Crystal record: CuAg2TaSSe3 (Cm)

CuAg2TaSSe3 was modelled from Ag3TaSSe3 (R3m; itself a constructed crystal) by replacing 33.3% of the Ag by Cu in an ordered pattern.

Structure relaxed by r2SCAN in the program VASP. Also run on that structure: the hybrid HSE06 (VASP). Relaxed separately: PBEsol (VASP).

Computing times, on virtual CPUs of a shared Intel Xeon server
Method | k-points | One run
r2SCAN (VASP) | 5×5×5 | 4.5 min on 4 CPUs
PBEsol (VASP) | 5×5×5 | 3.7 min on 1 CPU
mBJ (VASP) | 5×5×5 | 27 min on 1 CPU
DD-r2SCANH (VASP) | 3×3×3 | 4.3 min on 12 CPUs
HSE06 (VASP) | 3×3×3 | 4.7 min on 12 CPUs
One run is the wall time to compute the 8-atom cell from scratch, at fixed geometry with those k-points, plus any analysis of its bands, orbitals and charges, which differs between methods. One run of DD-r2SCANH (VASP) leaves out the run for its permittivity. Semilocal runs correct the energies, forces and stresses of HSE06 (VASP) for a coarse k-mesh, and a single run's time leaves them out.

The formation energy's elemental references include the S8 molecule. The HSE06 k-mesh is coarse, which can put its gap about 0.05 eV off.

The crystal is monoclinic, Cm (No. 8), with a = 8.775 Å, b = 8.567 Å, c = 5.714 Å, β = 91.7°. Its sites are S 2a (0.960, 0, 0.071); Se 2a (0.393, 0, 0.100), 4b (0.164, 0.231, 0.575); Cu 2a (0.163, 0, 0.330); Ag 4b (0.417, 0.251, 0.835); Ta 2a (0.168, 0, 0.832).

Band gap (eV): r2SCAN gives 1.85, HSE06 gives 2.51, PBEsol gives 1.51
Formation energy (eV/atom): r2SCAN gives −0.567, PBEsol gives −0.451
Volume per atom (Å³): r2SCAN gives 26.83, PBEsol gives 25.52
Bulk modulus (GPa): r2SCAN gives 26, PBEsol gives 31
Harmonic-mean electron mass (m_e): r2SCAN gives 1.115, HSE06 gives 1.058, PBEsol gives 0.647
Harmonic-mean hole mass (m_e): r2SCAN gives 0.91, HSE06 gives 0.85, PBEsol gives 0.74

In r2SCAN the gap is indirect.

At 0 K, PBEsol finds no imaginary vibration at the zone centre. Its r2SCAN energy of mixing from Ag3TaSSe3 and Cu3TaSSe3 in the R3m structure is −8 meV/atom.